Relaxed surfaces of HfCoP (Pnma)

Miller indices refer to the conventional cell with roughly a = 6.2 Å, b = 3.7 Å, c = 7.1 Å. A slab's termination, or an adsorbate's site, needn't be the most stable one. Unless it was free, the lattice is the bulk crystal's, which may come from another functional.

A (210) slab (20 Co, 20 Hf and 20 P atoms), relaxed in r2SCAN+rVV10:
60
Lattice="7.0316 0 0 0 9.5827 0 0 0 25.8663" pbc="T T F"
P 6.169 2.412 7.48
P 4.379 7.204 7.48
Hf 4.888 4.669 7.778
Hf 5.66 9.46 7.778
Co 4.011 1.959 8.277
Co 6.536 6.75 8.277
Co 0.409 4.115 8.424
Co 3.107 8.907 8.424
Hf 1.367 1.469 8.681
P 2.682 3.707 8.672
Hf 2.149 6.261 8.681
P 0.833 8.498 8.672
P 4.306 0.443 9.896
P 6.242 5.234 9.896
Hf 5.748 2.645 10.124
Hf 4.799 7.437 10.124
Co 3.945 4.663 10.45
Co 6.602 9.454 10.45
Co 3.063 2.152 10.681
Co 0.453 6.943 10.681
Hf 1.321 4.159 11.03
Hf 2.194 8.951 11.03
P 0.821 1.596 11.256
P 2.694 6.388 11.256
P 4.311 3.189 12.242
P 6.236 7.98 12.242
Hf 4.798 0.609 12.433
Hf 5.749 5.4 12.433
Co 6.604 2.638 12.864
Co 3.943 7.43 12.864
Co 0.427 0.132 13.002
Co 3.089 4.923 13.002
Hf 2.233 2.162 13.434
Hf 1.282 6.953 13.434
P 0.795 4.373 13.624
P 2.72 9.164 13.624
P 6.21 1.174 14.61
P 4.337 5.965 14.61
Hf 4.837 3.403 14.836
Hf 5.71 8.194 14.836
Co 3.968 0.618 15.186
Co 6.579 5.41 15.186
Co 0.429 2.899 15.416
Co 3.087 7.69 15.416
Hf 1.283 0.125 15.743
Hf 2.232 4.916 15.743
P 2.726 2.328 15.971
P 0.79 7.119 15.971
Hf 5.664 1.301 17.185
P 6.198 3.855 17.194
Hf 4.883 6.092 17.185
P 4.349 8.646 17.194
Co 3.925 3.446 17.443
Co 6.622 8.238 17.443
Co 3.02 0.811 17.59
Co 0.496 5.603 17.59
Hf 1.372 2.893 18.088
Hf 2.144 7.684 18.088
P 0.863 0.358 18.386
P 2.653 5.15 18.386

A (101) slab (12 Co, 12 Hf and 12 P atoms), relaxed in r2SCAN+rVV10:
36
Lattice="3.6434 0 0 0 9.3901 0 0 0 27.5038" pbc="T T F"
P 0.911 0.138 7.476
Hf 2.733 2.121 7.684
Hf 0.911 6.899 7.759
P 0.911 3.926 8.252
Co 2.733 5.072 8.313
Co 2.733 9.024 8.747
Co 0.911 1.393 9.46
P 2.733 6.839 9.621
Co 0.911 5.547 10.086
Hf 2.733 3.522 10.432
P 2.733 0.895 10.683
Hf 0.911 8.364 10.682
P 0.911 4.362 12.146
Hf 2.733 6.281 12.192
Hf 0.911 1.759 12.349
Co 2.733 9.146 12.824
P 0.911 7.849 13.246
Co 2.733 3.797 13.373
Co 0.911 5.594 14.13
P 2.733 1.541 14.258
Co 0.911 0.244 14.68
Hf 2.733 7.631 15.155
Hf 0.911 3.109 15.312
P 2.733 5.028 15.358
Hf 2.733 1.026 16.821
P 0.911 8.495 16.821
Hf 0.911 5.868 17.072
Co 2.733 3.843 17.418
P 0.911 2.551 17.883
Co 2.733 7.997 18.043
Co 0.911 0.366 18.757
Co 0.911 4.318 19.191
P 2.733 5.464 19.252
Hf 2.733 2.491 19.745
Hf 0.911 7.269 19.82
P 2.733 9.252 20.027

A (013) slab (24 Co, 24 Hf and 24 P atoms), relaxed in r2SCAN+rVV10:
72
Lattice="6.2235 0 0 0 12.9966 0 0 0 25.6474" pbc="T T F"
Hf 0.092 1.077 7.646
P 1.374 3.366 7.602
Hf 3.019 7.576 7.646
P 1.738 9.865 7.602
Co 0.911 5.584 8.002
P 4.84 5.794 7.981
Co 2.201 12.082 8.002
P 4.495 12.292 7.981
Co 5.461 3.629 8.152
Co 3.874 10.128 8.152
Hf 3.205 1.559 8.274
Hf 6.13 8.058 8.274
Hf 2.991 4.53 9.337
Hf 0.121 11.028 9.337
P 1.42 0.334 9.733
P 1.692 6.833 9.733
Co 0.899 2.507 9.768
Co 2.213 9.006 9.768
Co 5.37 0.536 10.031
P 4.812 2.709 10.008
Co 3.965 7.035 10.031
P 4.523 9.208 10.008
Hf 6.08 5.045 10.296
Hf 3.255 11.543 10.296
Hf 3.006 1.478 11.441
Hf 0.106 7.976 11.441
P 1.721 3.769 11.633
P 1.39 10.268 11.633
Co 2.251 5.944 11.688
Co 0.861 12.442 11.688
Co 3.98 3.957 11.938
Co 5.355 10.456 11.938
P 4.518 6.179 12.058
P 4.817 12.678 12.058
Hf 6.106 1.99 12.226
Hf 3.229 8.488 12.226
Hf 0.117 4.879 13.422
Hf 2.994 11.377 13.422
P 1.705 0.689 13.59
P 1.407 7.187 13.59
Co 2.243 2.911 13.709
Co 0.868 9.409 13.709
Co 3.973 0.924 13.96
P 4.502 3.099 14.014
Co 5.362 7.423 13.96
P 4.833 9.597 14.014
Hf 3.218 5.391 14.206
Hf 6.118 11.889 14.206
Hf 0.143 1.824 15.352
Hf 2.969 8.322 15.352
P 1.411 4.159 15.639
Co 0.853 6.332 15.616
P 1.7 10.657 15.639
Co 2.259 12.83 15.616
P 4.531 0.036 15.914
Co 5.325 4.361 15.879
P 4.804 6.534 15.914
Co 4.01 10.859 15.879
Hf 3.233 2.339 16.311
Hf 6.102 8.837 16.311
Hf 3.018 5.309 17.373
Hf 0.093 11.807 17.373
Co 0.762 3.239 17.496
Co 2.349 9.737 17.496
Co 5.313 1.285 17.645
Co 4.023 7.783 17.645
P 1.384 1.074 17.666
P 1.728 7.573 17.666
P 4.85 3.502 18.045
Hf 6.131 5.791 18.001
P 4.485 10 18.045
Hf 3.204 12.289 18.001

A (112) slab (20 Co, 20 Hf and 20 P atoms), relaxed in r2SCAN+rVV10:
60
Lattice="7.2115 0 0 -3.5301 9.4333 0 0 0 25.6141" pbc="T T F"
P 2.05 4.705 7.537
P -0.777 7.212 7.564
Co 0.587 8.974 7.773
Hf 4.013 6.319 7.865
Hf 5.984 1.624 7.958
Co 1.55 2.647 8.21
Co 4.061 3.694 8.286
Hf -0.496 4.665 8.353
P 3.462 1.549 8.484
P 2.669 8.506 8.504
Hf -2.07 9.295 8.474
Co 1.294 6.668 8.649
Co -1.126 6.888 9.845
P 0.152 2.631 9.891
P 4.702 5.125 10.011
Hf 2.193 4.328 10.172
Hf 0.645 8.97 10.224
Co 6.905 0.488 10.434
Co 2.147 1.581 10.473
Hf 4.847 2.549 10.667
Hf 3.307 7.217 10.77
P 0.831 6.428 10.91
P -1.856 8.88 11.047
Co -0.556 4.609 11.066
P 5.53 0.557 12.241
Co 4.247 4.799 12.174
P 2.848 3.019 12.33
Hf 0.36 2.214 12.495
Hf -1.196 6.858 12.574
Co 1.559 7.831 12.789
Co -3.248 8.94 12.826
Hf 3.037 0.479 13.04
Hf 1.481 5.123 13.12
P -1.007 4.318 13.284
Co 4.806 2.538 13.44
P 3.522 6.78 13.373
Co 2.397 2.728 14.548
P 0.166 7.89 14.567
P 1.009 0.91 14.704
Hf 5.745 0.121 14.844
Hf 4.205 4.788 14.947
Co -0.306 5.757 15.141
Co 2.147 6.849 15.18
Hf -0.353 3.01 15.442
Hf -2.334 7.8 15.39
P 4.35 2.212 15.603
P 1.688 4.707 15.723
Co 2.967 0.449 15.769
Co 0.547 0.67 16.965
P -1.621 5.789 17.13
Hf 0.38 7.476 17.14
P 2.853 8.265 17.11
Hf 2.336 2.672 17.261
Co 4.991 3.643 17.328
Co 0.29 4.69 17.404
Hf 5.039 1.018 17.749
Hf 3.068 5.713 17.656
Co -2.276 7.797 17.841
P 2.618 0.126 18.05
P -0.209 2.633 18.078
